Relaxed structures: Fm-3m NaF(100) on Fm-3m BaF2(111)

5 cells of NaF(100) on 3 of BaF2(111), with [001] along [10-1]; the film is strained by −0.5% and −4.3% in the plane and +1.1% along its normal. The learned potential PET-MAD placed the film on the substrate, for up to three pairs of terminations. DFT then relaxed up to 6 Å on each side of the interface, with the rest of the substrate held and the rest of the film rigid, and the same atoms of each slab alone.

The interface (18 Ba, 76 F and 40 Na atoms), relaxed in r2SCAN+rVV10:
134
Lattice="4.3524 0 0 -2.1762 11.3079 0 0 0 51.2" pbc="T T F"
F 2.177 3.768 6.695
F 0.001 7.537 6.695
F -2.176 11.306 6.695
Ba 2.173 1.251 7.52
Ba -0.003 5.02 7.52
Ba 2.173 8.79 7.52
F -0.001 2.509 8.428
F 2.175 6.278 8.428
F -0.001 10.048 8.428
F 2.177 1.258 10.164
F 0.001 5.027 10.164
F 2.177 8.797 10.164
Ba -0.005 2.512 11.074
Ba 2.172 6.282 11.074
Ba -0.004 10.051 11.074
F 0 0 11.975
F 2.176 3.769 11.975
F 0 7.539 11.975
F 0 2.513 13.752
F 2.176 6.282 13.752
F 0 10.051 13.752
Ba 0 0 14.641
Ba 2.176 3.769 14.641
Ba 0 7.539 14.641
F 2.176 1.256 15.529
F 0 5.026 15.529
F 2.176 8.795 15.529
F 0 0 17.306
F 2.176 3.769 17.306
F 0 7.539 17.306
Ba 2.176 1.256 18.194
Ba 0 5.026 18.194
Ba 2.176 8.795 18.194
F 0 2.513 19.083
F 2.176 6.282 19.083
F 0 10.051 19.083
F 2.176 1.256 20.86
F 0 5.026 20.86
F 2.176 8.795 20.86
Ba 0 2.514 21.757
Ba 2.17 6.282 21.761
Ba 0.015 10.05 21.756
F 0.025 0.001 22.655
F 2.177 3.77 22.668
F -0.014 7.538 22.661
F 0.008 2.511 24.395
F 2.147 6.288 24.403
F 0.063 10.044 24.393
Ba 0.095 0.004 25.296
Ba 2.153 3.765 25.308
Ba -0.028 7.541 25.309
F 2.293 1.237 26.07
F -0.105 5.022 26.05
F 2.222 8.806 26.115
F -0.881 7.329 28.235
F 0.807 0.521 28.29
Na 2.99 0.622 28.316
F 3.225 2.883 28.292
Na -0.851 5.108 28.293
Na -1.232 9.57 28.306
Na 1.041 2.796 28.419
F 1.328 5.086 28.405
Na 1.287 7.386 28.418
F 0.934 9.668 28.414
Na 0.984 0.54 30.644
F 3.161 0.602 30.644
F -1.145 9.595 30.65
F 1.071 2.811 30.657
Na 3.248 2.853 30.652
Na 1.179 5.09 30.667
F 3.357 5.102 30.659
Na -1.011 7.348 30.656
F 1.162 7.363 30.66
Na 1.031 9.643 30.664
F 1.055 0.565 32.958
Na 3.231 0.577 32.964
Na 1.084 2.827 32.967
F 3.26 2.837 32.962
F 1.12 5.092 32.966
Na 3.296 5.095 32.971
F -1.062 7.354 32.964
Na 1.114 7.358 32.97
Na -1.105 9.613 32.968
F 1.071 9.622 32.964
Na 1.089 0.571 35.278
F 3.265 0.571 35.278
F 1.089 2.832 35.278
Na 3.265 2.832 35.278
Na 1.089 5.094 35.278
F 3.265 5.094 35.278
Na -1.087 7.355 35.278
F 1.089 7.355 35.278
F -1.087 9.617 35.278
Na 1.089 9.617 35.278
F 1.089 0.571 37.574
Na 3.265 0.571 37.574
Na 1.089 2.832 37.574
F 3.265 2.832 37.574
F 1.089 5.094 37.574
Na 3.265 5.094 37.574
F -1.087 7.355 37.574
Na 1.089 7.355 37.574
Na -1.087 9.617 37.574
F 1.089 9.617 37.574
Na 1.089 0.571 39.871
F 3.265 0.571 39.871
F 1.089 2.832 39.871
Na 3.265 2.832 39.871
Na 1.089 5.094 39.871
F 3.265 5.094 39.871
Na -1.087 7.355 39.871
F 1.089 7.355 39.871
F -1.087 9.617 39.871
Na 1.089 9.617 39.871
F 1.096 0.574 42.176
Na 3.271 0.575 42.184
Na 1.095 2.837 42.184
F 3.272 2.836 42.176
F 1.096 5.097 42.176
Na 3.271 5.098 42.184
F -1.08 7.359 42.176
Na 1.095 7.36 42.184
Na -1.082 9.621 42.184
F 1.096 9.621 42.176
Na 1.089 0.57 44.475
F 3.266 0.57 44.516
F 1.09 2.831 44.516
Na 3.266 2.831 44.475
Na 1.089 5.093 44.475
F 3.266 5.093 44.516
Na -1.087 7.355 44.475
F 1.09 7.355 44.516
F -1.086 9.616 44.516
Na 1.089 9.616 44.475

The strained slab of Fm-3m NaF(100) alone (40 F and 40 Na atoms), relaxed in r2SCAN+rVV10:
80
Lattice="4.3524 0 0 -2.1762 11.3079 0 0 0 30.24" pbc="T T F"
F 1.096 0.567 7.039
F 3.272 2.828 7.039
F 1.097 5.09 7.039
F -1.079 7.352 7.039
F 1.097 9.613 7.04
Na 3.272 0.566 7.054
Na 1.095 2.828 7.057
Na 3.273 5.09 7.054
Na 1.097 7.352 7.055
Na -1.079 9.613 7.058
Na 1.097 0.566 9.357
F 3.274 0.567 9.36
F 1.098 2.829 9.36
Na 3.274 2.828 9.354
Na 1.099 5.09 9.358
F 3.275 5.09 9.36
Na -1.079 7.351 9.356
F 1.098 7.352 9.36
F -1.079 9.613 9.361
Na 1.097 9.613 9.357
F 1.098 0.568 11.67
Na 3.275 0.568 11.67
Na 1.098 2.829 11.67
F 3.275 2.829 11.67
F 1.098 5.091 11.67
Na 3.274 5.09 11.67
F -1.079 7.352 11.67
Na 1.097 7.353 11.67
Na -1.078 9.614 11.672
F 1.098 9.614 11.671
Na 1.098 0.568 13.98
F 3.275 0.568 13.98
F 1.098 2.829 13.98
Na 3.275 2.829 13.98
Na 1.098 5.091 13.98
F 3.275 5.091 13.98
Na -1.078 7.353 13.98
F 1.098 7.353 13.98
F -1.078 9.614 13.98
Na 1.098 9.614 13.98
F 1.098 0.568 16.276
Na 3.275 0.568 16.276
Na 1.098 2.829 16.276
F 3.275 2.829 16.276
F 1.098 5.091 16.276
Na 3.275 5.091 16.276
F -1.078 7.353 16.276
Na 1.098 7.353 16.276
Na -1.078 9.614 16.276
F 1.098 9.614 16.276
Na 1.098 0.568 18.573
F 3.275 0.568 18.573
F 1.098 2.829 18.573
Na 3.275 2.829 18.573
Na 1.098 5.091 18.573
F 3.275 5.091 18.573
Na -1.078 7.353 18.573
F 1.098 7.353 18.573
F -1.078 9.614 18.573
Na 1.098 9.614 18.573
F 1.105 0.572 20.878
Na 3.28 0.572 20.886
Na 1.104 2.834 20.886
F 3.282 2.833 20.878
F 1.105 5.095 20.878
Na 3.28 5.096 20.886
F -1.071 7.356 20.878
Na 1.104 7.357 20.886
Na -1.073 9.619 20.886
F 1.105 9.618 20.878
Na 1.099 0.567 23.177
F 3.275 0.567 23.218
F 1.099 2.829 23.218
Na 3.275 2.829 23.177
Na 1.098 5.09 23.177
F 3.276 5.09 23.218
Na -1.078 7.352 23.177
F 1.099 7.352 23.218
F -1.077 9.613 23.218
Na 1.099 9.613 23.177
